Relaxed structures from a DFT study of the reaction O-H* + MoO2Cl2 → O-MoO2Cl* + HCl (first ligand exchange) on hydroxylated anatase TiO2(001), with 4.7 terminal OH per nm²

They can include metastable forms and reference structures, such as a clean host or a free molecule. Learned potentials proposed many of the starting structures, and made any amorphous part.

A slab (ClH11MoO80Ti36), relaxed in r2SCAN+rVV10 with the first 63 atoms held:
129
Lattice="11.3252 0 0 0 11.3252 0 0 0 27.5" pbc="T T F"
H 8.209 0.358 6
H 1.219 0.565 6.51
H 5.074 3.08 6.616
O 7.602 0.597 6.709
H 11.316 2.146 6.725
O 0.296 0.587 6.818
O 3.492 0.589 6.821
H 3.692 1.567 6.768
H 7.426 2.144 6.76
O 11.254 3.138 6.788
O 4.137 3.077 6.883
O 7.269 3.125 6.881
O 0.017 5.879 7.621
O 3.733 5.895 7.627
O 7.56 5.909 7.598
O 11.28 9.149 7.622
O 3.805 9.166 7.598
O 7.571 9.197 7.658
Ti 11.31 4.165 8.206
Ti 3.755 10.856 8.22
Ti 7.536 10.867 8.233
Ti 3.772 4.221 8.28
Ti 7.527 4.213 8.252
Ti 11.322 10.812 8.269
Ti -0.001 7.499 8.414
Ti 3.772 7.538 8.405
Ti 7.549 7.511 8.417
O 5.666 11.151 8.643
O 1.909 3.917 8.657
O 9.411 4.004 8.693
O 9.453 11.131 8.65
O 5.644 4.198 8.778
O 5.663 7.532 8.775
O 9.434 7.519 8.785
O 1.884 7.566 8.78
O 1.871 10.9 8.752
O 3.765 3.738 10.233
O 7.541 3.722 10.218
O 11.323 3.737 10.187
O 7.551 11.246 10.197
O 11.315 11.25 10.237
O 3.781 11.277 10.204
O 3.774 7.502 10.328
O 7.546 7.479 10.333
O 11.324 7.494 10.337
Ti 1.874 3.714 10.639
Ti 9.431 3.734 10.633
Ti 5.655 11.305 10.639
Ti 9.438 11.298 10.65
Ti 5.659 3.75 10.664
Ti 1.887 7.501 10.727
Ti 5.658 7.518 10.728
Ti 9.437 7.509 10.728
Ti 1.89 11.271 10.658
O 1.876 1.839 11.058
O 5.665 1.846 11.059
O 9.434 1.844 11.06
O 1.883 5.615 11.093
O 5.657 5.631 11.125
O 9.435 5.617 11.103
O 1.894 9.389 11.119
O 5.66 9.404 11.093
O 9.427 9.398 11.096
O 1.914 11.284 12.646
O 5.648 11.297 12.626
O 9.417 11.294 12.626
O 1.871 3.721 12.684
O 5.657 3.731 12.693
O 9.445 3.724 12.675
O 1.906 7.501 12.689
O 5.671 7.525 12.688
O 9.415 7.514 12.689
Ti 1.903 9.404 13.033
Ti 5.662 9.419 13.025
Ti 9.427 9.412 13.02
Ti 1.876 1.837 13.099
Ti 5.654 1.851 13.097
Ti 9.43 1.853 13.093
Ti 1.886 5.601 13.12
Ti 5.667 5.607 13.121
Ti 9.448 5.59 13.111
O 0.001 9.414 13.392
O 3.784 9.396 13.43
O 7.544 9.447 13.424
O 3.765 1.816 13.528
O 7.538 1.826 13.535
O 11.323 1.776 13.509
O 7.555 5.637 13.545
O 11.321 5.668 13.527
O 3.777 5.629 13.564
O 9.436 1.685 15.04
O 1.891 9.395 14.979
O 5.667 9.419 14.989
O 9.437 9.43 14.968
O 5.638 1.624 15.054
O 1.888 1.655 15.079
O 9.434 5.744 15.084
O 1.877 5.793 15.092
O 5.687 5.866 15.074
Ti 0.001 9.409 15.285
Ti 3.779 9.386 15.348
Ti 7.552 9.445 15.337
Ti 3.778 1.39 15.506
Ti 7.539 1.45 15.527
Ti 11.283 1.515 15.517
Ti 11.297 5.963 15.545
Ti 3.782 6.062 15.543
Ti 7.546 6.082 15.524
H 1.288 3.74 15.559
O 0.339 3.693 15.752
O 11.31 7.698 15.959
O 0.02 11.107 15.969
O 3.772 7.772 16.146
O 7.597 7.756 16.091
O 3.745 11.05 16.125
O 7.562 11.063 16.132
O 7.536 2.507 16.919
O 3.778 2.467 16.996
H 3.911 4.046 17.041
O 3.836 5.035 16.958
H 7.5 3.492 17.067
O 7.552 5.068 17.068
O 10.933 2.033 17.35
O 11.068 5.412 17.371
H 3.148 2.348 17.721
Mo 0.011 3.698 17.923
H 7.849 5.435 17.907
O 1.589 3.6 18.487
Cl 9.957 3.771 19.723

A slab (ClH11MoO80Ti36), relaxed in r2SCAN+rVV10 with the first 63 atoms held:
129
Lattice="11.3252 0 0 0 11.3252 0 0 0 27.5" pbc="T T F"
H 8.209 0.358 6
H 1.219 0.565 6.51
H 5.074 3.08 6.616
O 7.602 0.597 6.709
H 11.316 2.146 6.725
O 0.296 0.587 6.818
O 3.492 0.589 6.821
H 3.692 1.567 6.768
H 7.426 2.144 6.76
O 11.254 3.138 6.788
O 4.137 3.077 6.883
O 7.269 3.125 6.881
O 0.017 5.879 7.621
O 3.733 5.895 7.627
O 7.56 5.909 7.598
O 11.28 9.149 7.622
O 3.805 9.166 7.598
O 7.571 9.197 7.658
Ti 11.31 4.165 8.206
Ti 3.755 10.856 8.22
Ti 7.536 10.867 8.233
Ti 3.772 4.221 8.28
Ti 7.527 4.213 8.252
Ti 11.322 10.812 8.269
Ti -0.001 7.499 8.414
Ti 3.772 7.538 8.405
Ti 7.549 7.511 8.417
O 9.453 11.131 8.65
O 5.666 11.151 8.643
O 1.91 3.917 8.657
O 9.411 4.004 8.693
O 5.644 4.198 8.778
O 5.663 7.532 8.775
O 9.434 7.519 8.785
O 1.884 7.566 8.78
O 1.871 10.9 8.752
O 3.765 3.738 10.233
O 7.541 3.722 10.218
O 11.323 3.737 10.187
O 7.551 11.246 10.197
O 11.315 11.25 10.237
O 3.781 11.277 10.204
O 3.774 7.502 10.328
O 7.546 7.479 10.333
O 11.324 7.494 10.337
Ti 1.874 3.714 10.639
Ti 9.431 3.734 10.633
Ti 5.655 11.305 10.639
Ti 9.438 11.298 10.65
Ti 5.659 3.75 10.664
Ti 1.887 7.501 10.727
Ti 5.658 7.518 10.728
Ti 9.437 7.51 10.728
Ti 1.89 11.271 10.658
O 1.876 1.839 11.058
O 5.665 1.846 11.06
O 9.434 1.844 11.06
O 1.883 5.615 11.093
O 5.657 5.632 11.125
O 9.435 5.617 11.103
O 1.894 9.389 11.119
O 5.66 9.404 11.093
O 9.427 9.398 11.096
O 1.809 3.717 12.648
O 9.434 11.285 12.635
O 5.736 3.73 12.665
O 9.433 3.717 12.678
O 1.884 7.498 12.693
O 5.668 7.516 12.69
O 9.438 7.519 12.686
O 1.922 11.291 12.662
O 5.627 11.302 12.652
Ti 9.437 9.412 13.045
Ti 1.866 1.849 13.09
Ti 5.676 1.864 13.095
Ti 9.431 1.85 13.092
Ti 1.804 5.594 13.071
Ti 5.749 5.614 13.081
Ti 9.439 5.598 13.096
Ti 1.955 9.409 13.066
Ti 5.596 9.424 13.06
O 3.777 5.565 13.427
O 7.534 9.393 13.447
O 7.557 1.768 13.521
O 11.307 1.768 13.524
O 3.771 1.936 13.493
O 11.302 5.649 13.501
O 7.574 5.656 13.514
O 0.016 9.392 13.451
O 3.776 9.362 13.454
O 1.861 5.673 15.018
O 5.685 5.683 15.034
O 9.443 5.784 15.047
O 5.63 9.346 15.034
O 1.923 9.403 15.042
O 9.438 9.448 15.005
O 9.433 1.726 15.089
O 1.869 1.801 15.051
O 5.677 1.887 15.068
Ti 3.779 5.692 15.261
Ti 0.016 9.378 15.334
Ti 7.529 9.364 15.33
Ti 7.552 1.445 15.524
Ti 11.316 1.436 15.519
Ti 3.774 1.82 15.472
Ti 7.57 5.996 15.541
Ti 11.314 6.007 15.531
Ti 3.77 9.189 15.558
O 3.757 7.407 15.842
O 3.89 11.322 15.815
O 3.757 3.892 16.026
O 7.477 11.093 16.035
O 0.012 7.732 16.082
O 7.559 7.72 16.092
O 0.055 11.095 16.079
H 3.5 3.788 16.953
O 7.568 4.973 16.963
O 11.324 5.008 16.971
O 0.016 2.419 17.084
O 7.537 2.376 17.119
H 7.564 3.995 17.134
H 11.3 4.024 17.114
O 3.55 1.772 17.392
O 3.707 9.553 17.409
Mo 3.9 0.013 17.845
H 7.154 1.93 17.886
H 0.357 2.014 17.89
O 5.463 0.106 18.449
Cl 2.382 11.303 19.548

A slab (ClH11MoO80Ti36), relaxed in r2SCAN+rVV10 with the first 63 atoms held:
129
Lattice="11.3252 0 0 0 11.3252 0 0 0 27.5" pbc="T T F"
H 8.209 0.358 6
H 1.219 0.565 6.51
H 5.074 3.08 6.616
O 7.602 0.597 6.709
H 11.316 2.146 6.725
O 0.296 0.587 6.818
O 3.492 0.589 6.821
H 3.692 1.567 6.768
H 7.426 2.144 6.76
O 11.254 3.138 6.788
O 4.137 3.077 6.883
O 7.269 3.125 6.881
O 0.017 5.879 7.621
O 3.733 5.895 7.627
O 7.56 5.909 7.598
O 11.28 9.149 7.622
O 3.805 9.166 7.598
O 7.571 9.197 7.658
Ti 11.31 4.165 8.206
Ti 3.755 10.856 8.22
Ti 7.536 10.867 8.233
Ti 3.772 4.221 8.28
Ti 7.527 4.213 8.252
Ti 11.322 10.812 8.269
Ti -0.001 7.499 8.414
Ti 3.772 7.538 8.405
Ti 7.549 7.511 8.417
O 5.666 11.151 8.643
O 1.909 3.917 8.657
O 9.411 4.004 8.693
O 9.453 11.131 8.65
O 5.644 4.198 8.778
O 5.663 7.532 8.775
O 9.434 7.519 8.785
O 1.884 7.566 8.78
O 1.871 10.9 8.752
O 3.765 3.738 10.233
O 7.541 3.722 10.218
O 11.323 3.737 10.187
O 7.551 11.246 10.197
O 11.315 11.25 10.237
O 3.781 11.277 10.204
O 3.774 7.502 10.328
O 7.546 7.479 10.333
O 11.324 7.494 10.337
Ti 1.874 3.714 10.639
Ti 9.431 3.734 10.633
Ti 5.655 11.305 10.639
Ti 9.438 11.298 10.65
Ti 5.659 3.75 10.664
Ti 1.887 7.501 10.727
Ti 5.658 7.518 10.728
Ti 9.437 7.509 10.728
Ti 1.89 11.271 10.658
O 1.876 1.839 11.058
O 5.665 1.846 11.059
O 9.434 1.844 11.06
O 1.883 5.615 11.093
O 5.657 5.631 11.125
O 9.435 5.617 11.103
O 1.894 9.389 11.119
O 5.66 9.404 11.093
O 9.427 9.398 11.096
O 5.646 11.296 12.627
O 9.426 11.293 12.631
O 1.878 3.72 12.67
O 5.657 3.725 12.691
O 9.433 3.722 12.682
O 1.886 7.497 12.688
O 5.664 7.52 12.694
O 9.429 7.518 12.677
O 1.901 11.283 12.653
Ti 1.891 9.405 13.038
Ti 5.66 9.417 13.03
Ti 9.429 9.417 13.026
Ti 5.654 1.848 13.104
Ti 1.897 1.855 13.089
Ti 9.414 1.86 13.093
Ti 1.888 5.599 13.124
Ti 5.659 5.6 13.121
Ti 9.43 5.605 13.105
O 3.774 9.372 13.432
O 7.546 9.423 13.427
O 11.322 9.381 13.424
O 3.764 1.818 13.526
O 7.542 1.818 13.541
O 11.322 1.78 13.5
O 7.544 5.621 13.528
O 11.318 5.599 13.547
O 3.779 5.605 13.569
O 9.42 5.964 15.022
O 1.883 9.414 14.988
O 5.658 9.473 14.982
O 9.439 9.46 14.979
O 5.639 1.635 15.053
O 1.869 1.712 15.067
O 9.454 1.688 15.058
O 5.69 5.838 15.092
O 1.872 5.866 15.062
Ti 3.774 9.385 15.348
Ti 11.321 9.391 15.333
Ti 7.547 9.458 15.348
Ti 11.319 1.414 15.446
Ti 3.775 1.411 15.526
Ti 7.539 1.453 15.543
Ti 3.77 6.04 15.548
Ti 7.542 6.12 15.496
Ti 11.313 6.069 15.509
O 3.791 7.766 16.131
O 7.545 7.801 16.108
O 11.315 7.777 16.125
O 0.028 11.093 16.086
O 3.726 11.071 16.105
O 7.564 11.08 16.155
O 3.768 4.987 16.937
O 11.167 5.016 16.926
O 7.523 2.491 16.951
H 7.522 3.484 17.037
H 11.224 4.045 17.044
O 7.757 5.054 16.983
O 3.767 2.417 17.053
O 11.295 2.364 17.086
H 3.783 4 17.085
H 8.608 5.157 17.434
H 3.366 1.993 17.834
O 1.956 1.064 18.734
Mo 0.346 1.607 18.741
Cl 10.254 11.279 19.326
O 0.245 2.839 19.875
